Relaxed structures: Fd-3m HfW2(111) on I4/mmm MoSi2(110)

3 cells of HfW2(111) on 4 of MoSi2(110), with [11-2] along [1-11]; the film is strained by −2.3% and −2.5% in the plane and +1.6% along its normal. The learned potential PET-MAD placed the film on the substrate, for up to three pairs of terminations. DFT then relaxed up to 6 Å on each side of the interface, with the rest of the substrate held and the rest of the film rigid, and the same atoms of each slab alone.

The interface (18 Hf, 24 Mo, 48 Si and 36 W atoms), relaxed in r2SCAN+rVV10:
126
Lattice="9.0313 0 0 -4.5019 7.8293 0 0 0 38.4" pbc="T T F"
Si 3.409 0.65 6.739
Si 7.925 0.65 6.739
Si -1.139 3.279 6.742
Si 3.377 3.279 6.742
Si 1.158 4.564 6.739
Si 5.674 4.564 6.739
Si -3.39 7.193 6.742
Si 1.126 7.193 6.742
Mo 1.136 1.962 6.824
Mo 5.652 1.962 6.824
Mo -1.115 5.877 6.824
Mo 3.401 5.877 6.824
Mo 0.001 0.001 9.01
Mo 4.517 0.001 9.01
Si 2.251 1.311 8.968
Si 6.767 1.311 8.968
Si 0.016 2.605 8.968
Si 4.531 2.605 8.968
Mo -2.25 3.915 9.01
Mo 2.266 3.915 9.01
Si 0 5.226 8.968
Si 4.516 5.226 8.968
Si -2.235 6.52 8.968
Si 2.28 6.52 8.968
Si 3.398 0.646 11.234
Si 7.914 0.646 11.234
Mo 1.132 1.957 11.234
Mo 5.648 1.957 11.234
Si -1.134 3.268 11.234
Si 3.382 3.268 11.234
Si 1.147 4.561 11.234
Si 5.663 4.561 11.234
Mo -1.119 5.872 11.234
Mo 3.397 5.872 11.234
Si -3.385 7.183 11.234
Si 1.131 7.183 11.234
Si 2.247 1.306 13.492
Si 6.763 1.306 13.486
Si 0.019 2.598 13.488
Si 4.528 2.599 13.486
Mo 2.265 3.91 13.486
Mo 6.777 3.908 13.487
Si -0.001 5.223 13.491
Si 4.508 5.226 13.488
Si -2.238 6.517 13.491
Si 2.277 6.513 13.492
Mo 0.013 7.828 13.492
Mo 4.525 7.827 13.486
Si 7.904 0.645 15.736
Mo 1.136 1.961 15.736
Si -1.122 3.256 15.722
Si 3.387 3.259 15.736
Si 5.647 4.565 15.722
Mo -1.124 5.862 15.743
Mo 3.399 5.877 15.736
Si 3.393 0.638 15.765
Mo 5.637 1.938 15.761
Si 1.149 4.552 15.771
Si -3.393 7.179 15.771
Si 1.127 7.174 15.764
Mo 8.981 0.034 17.936
Mo -2.236 3.939 17.907
Mo 2.319 3.888 17.935
Si 2.26 1.321 18.028
Si 6.786 1.352 18.015
Si -0.014 2.565 18.035
Si 4.557 2.642 18.016
Si 0.025 5.222 18.001
Si 4.496 5.18 18.036
Si -2.252 6.538 18
Si 2.284 6.531 18.028
Mo -0.021 7.768 17.978
W 6.161 0.136 20.237
W 3.817 1.491 20.237
W 1.667 0.037 20.261
W 1.478 2.645 20.254
W 6.088 2.715 20.271
W -0.708 4.007 20.254
W -2.937 5.296 20.254
W 1.47 5.376 20.261
W 3.825 6.513 20.254
Hf -0.68 1.38 21.884
Hf 3.804 4.01 21.885
Hf -0.673 6.637 21.893
W 5.331 1.404 22.495
W 0.805 4.013 22.497
W -3.684 6.61 22.497
Hf 2.318 1.391 23.031
Hf -2.195 4.006 23.021
Hf 2.319 6.615 23.031
W 0.057 0.083 24.699
W 4.571 0.09 24.704
W 6.834 1.391 24.699
W 0.057 2.691 24.696
W 4.57 2.7 24.698
W 2.313 4.002 24.699
W 0.06 5.31 24.701
W 4.573 5.302 24.696
W -2.189 6.611 24.701
Hf 2.31 1.387 26.374
Hf -2.201 3.996 26.374
Hf 2.319 6.606 26.374
W -0.7 1.386 26.933
W 3.82 3.996 26.933
W -0.691 6.606 26.933
Hf 5.321 1.387 27.473
Hf 0.81 3.997 27.473
Hf -3.701 6.607 27.473
W 3.063 0.08 29.14
W 7.578 0.081 29.14
W 0.806 1.387 29.14
W -1.448 2.69 29.14
W 3.067 2.69 29.14
W 5.327 3.997 29.14
W -1.444 5.3 29.14
W 3.072 5.3 29.14
W 0.816 6.607 29.14
Hf 5.326 1.389 30.798
Hf 0.815 3.998 30.798
Hf -3.696 6.608 30.798
W 2.313 1.388 31.328
W -2.198 3.998 31.328
W 2.322 6.608 31.328
Hf -0.7 1.391 31.748
Hf 3.82 4 31.748
Hf -0.691 6.61 31.748

The strained slab of Fd-3m HfW2(111) alone (18 Hf and 36 W atoms), relaxed in r2SCAN+rVV10:
54
Lattice="9.0313 0 0 -4.5019 7.8293 0 0 0 25.6" pbc="T T F"
W 3.791 1.44 7.042
W 1.485 2.598 7.048
W -0.72 4.05 7.041
W 6.006 5.207 7.047
W 3.8 6.66 7.042
W 1.494 7.817 7.047
W 1.637 0.038 7.082
W 6.157 2.648 7.082
W 1.646 5.258 7.081
Hf -0.708 1.362 8.604
Hf 3.812 3.972 8.604
Hf -0.699 6.581 8.604
W 5.313 1.362 9.235
W 0.802 3.972 9.235
W -3.709 6.582 9.235
Hf 2.302 1.367 9.751
Hf -2.209 3.977 9.751
Hf 2.311 6.587 9.751
W 0.041 0.062 11.443
W 4.554 0.057 11.44
W 6.819 1.366 11.445
W 0.042 2.667 11.44
W 4.561 2.672 11.443
W 2.308 3.975 11.445
W 0.051 5.281 11.443
W 4.563 5.277 11.44
W -2.203 6.585 11.445
Hf 2.298 1.362 13.121
Hf -2.213 3.972 13.121
Hf 2.307 6.582 13.121
W -0.712 1.362 13.68
W 3.808 3.971 13.68
W -0.703 6.581 13.68
Hf 5.309 1.363 14.22
Hf 0.798 3.973 14.22
Hf -3.713 6.583 14.22
W 3.05 0.056 15.887
W 7.566 0.056 15.887
W 0.794 1.363 15.887
W -1.461 2.666 15.887
W 3.055 2.666 15.887
W 5.315 3.973 15.887
W -1.456 5.276 15.887
W 3.06 5.276 15.887
W 0.803 6.582 15.887
Hf 5.314 1.364 17.545
Hf 0.803 3.974 17.545
Hf -3.708 6.584 17.545
W 2.301 1.364 18.075
W -2.21 3.974 18.075
W 2.31 6.583 18.075
Hf -0.712 1.366 18.495
Hf 3.808 3.976 18.495
Hf -0.703 6.586 18.495

The interface (18 Hf, 24 Mo, 48 Si and 36 W atoms), relaxed in r2SCAN+rVV10:
126
Lattice="9.0313 0 0 -4.5019 7.8293 0 0 0 38.4" pbc="T T F"
Si 3.409 0.65 6.861
Si 7.925 0.65 6.861
Mo 1.136 1.962 6.946
Mo 5.652 1.962 6.946
Si -1.139 3.279 6.864
Si 3.377 3.279 6.864
Si 1.158 4.564 6.861
Si 5.674 4.564 6.861
Mo -1.115 5.877 6.946
Mo 3.401 5.877 6.946
Si -3.39 7.193 6.864
Si 1.126 7.193 6.864
Mo 0.001 0.001 9.131
Mo 4.517 0.001 9.131
Si 2.251 1.311 9.09
Si 6.767 1.311 9.09
Si 0.016 2.605 9.09
Si 4.531 2.605 9.09
Mo -2.25 3.915 9.131
Mo 2.266 3.915 9.131
Si 0 5.226 9.09
Si 4.516 5.226 9.09
Si -2.235 6.52 9.09
Si 2.28 6.52 9.09
Si 3.398 0.646 11.356
Si 7.914 0.646 11.356
Mo 1.132 1.957 11.356
Mo 5.648 1.957 11.356
Si -1.134 3.268 11.356
Si 3.382 3.268 11.356
Si 1.147 4.561 11.356
Si 5.663 4.561 11.356
Mo -1.119 5.872 11.356
Mo 3.397 5.872 11.356
Si -3.385 7.183 11.356
Si 1.131 7.183 11.356
Mo 0.002 0.003 13.588
Mo 4.518 0.002 13.608
Si 2.252 1.317 13.641
Si 6.759 1.318 13.608
Si 0.02 2.608 13.642
Si 4.52 2.61 13.592
Mo -2.25 3.917 13.608
Mo 2.263 3.91 13.615
Si 0.011 5.219 13.591
Si 4.511 5.221 13.635
Si -2.226 6.515 13.607
Si 2.278 6.513 13.636
Si 7.941 0.619 15.79
Mo 5.629 1.977 15.814
Mo -1.092 5.864 15.813
Si -3.419 7.193 15.787
Si 3.401 0.666 15.929
Mo 1.119 1.932 15.909
Si -1.115 3.279 15.929
Si 3.398 3.26 15.896
Si 1.133 4.572 15.893
Si 5.651 4.562 15.908
Mo 3.402 5.881 15.877
Si 1.141 7.173 15.909
Si 6.801 1.269 17.747
Si -2.297 6.519 17.746
Mo 2.253 3.904 17.963
Mo 4.542 0.045 18.133
Mo -2.221 3.956 18.134
Mo 4.517 7.8 18.115
Si 2.195 1.221 18.395
Si -0.023 2.504 18.397
Si 4.659 2.693 18.386
Si 4.536 5.193 18.397
Si 0.005 5.386 18.391
Si 2.248 6.516 18.388
Hf 6.838 1.402 20.223
Hf -2.169 6.612 20.222
W 3.787 1.45 20.447
W -0.61 3.996 20.444
Hf 2.374 4.074 20.426
W 3.832 6.606 20.503
Hf 0.815 1.386 21.081
Hf 5.381 4.013 21.138
Hf 0.816 6.655 21.129
W 3.091 0.105 22.775
W 7.606 0.109 22.786
W 5.332 1.406 22.768
W -1.424 2.718 22.776
W 3.095 2.706 22.809
W 0.829 4.018 22.809
W -1.413 5.308 22.768
W 3.106 5.342 22.846
W -3.673 6.633 22.787
Hf 0.83 1.401 24.446
Hf 5.363 4.016 24.457
Hf 0.836 6.635 24.455
W 6.858 1.41 25.017
W 2.345 4.019 25.034
W -2.167 6.631 25.017
Hf 3.844 1.408 25.577
Hf -0.667 4.017 25.577
Hf 3.854 6.627 25.577
W 1.586 0.101 27.245
W 6.102 0.103 27.244
W -0.671 1.408 27.244
W 1.591 2.713 27.244
W 6.107 2.711 27.245
W 3.849 4.018 27.244
W -2.92 5.322 27.244
W 1.596 5.32 27.245
W -0.662 6.628 27.244
Hf 3.846 1.409 28.927
Hf -0.665 4.018 28.927
Hf 3.856 6.628 28.927
W 0.839 1.408 29.444
W 5.359 4.017 29.444
W 0.848 6.627 29.444
Hf 6.858 1.409 30.057
Hf 2.347 4.019 30.057
Hf -2.164 6.628 30.057
W 0.08 0.083 31.593
W 4.588 0.116 31.595
W 2.364 1.411 31.598
W 0.077 2.726 31.595
W 4.6 2.692 31.593
W -2.147 4.021 31.598
W 0.089 5.302 31.593
W 4.597 5.336 31.595
W 2.374 6.63 31.598

The strained slab of Fd-3m HfW2(111) alone (18 Hf and 36 W atoms), relaxed in r2SCAN+rVV10:
54
Lattice="9.0313 0 0 -4.5019 7.8293 0 0 0 25.6" pbc="T T F"
Hf 6.526 1.409 7.061
Hf 2.015 4.019 7.061
Hf -2.496 6.628 7.061
W 3.522 1.419 7.482
W -0.989 4.029 7.482
W 3.531 6.638 7.482
Hf 0.511 1.418 8.097
Hf 5.031 4.027 8.097
Hf 0.52 6.637 8.097
W 2.764 0.109 9.695
W 7.284 0.114 9.699
W 5.027 1.42 9.699
W 2.772 2.724 9.699
W 7.285 2.719 9.695
W 0.516 4.03 9.699
W -1.738 5.334 9.699
W 2.774 5.329 9.695
W 5.036 6.639 9.699
Hf 0.509 1.415 11.352
Hf 5.03 4.025 11.352
Hf 0.519 6.635 11.352
W 6.532 1.418 11.916
W 2.021 4.028 11.916
W -2.49 6.638 11.916
Hf 3.518 1.413 12.477
Hf -0.993 4.023 12.477
Hf 3.528 6.633 12.477
W 1.26 0.106 14.144
W 5.777 0.108 14.144
W 8.034 1.414 14.143
W 1.265 2.718 14.144
W 5.781 2.716 14.144
W 3.523 4.023 14.143
W 1.27 5.326 14.144
W 5.786 5.328 14.144
W -0.988 6.633 14.143
Hf 3.521 1.414 15.826
Hf -0.991 4.024 15.826
Hf 3.53 6.634 15.826
W 0.513 1.413 16.343
W 5.033 4.023 16.343
W 0.522 6.633 16.343
Hf 6.532 1.415 16.957
Hf 2.021 4.024 16.957
Hf -2.49 6.634 16.957
W 4.262 0.122 18.494
W 8.786 0.088 18.492
W 2.039 1.416 18.498
W -0.249 2.732 18.494
W 4.274 2.698 18.492
W 6.559 4.026 18.498
W -0.237 5.308 18.492
W 4.271 5.341 18.494
W 2.048 6.636 18.498
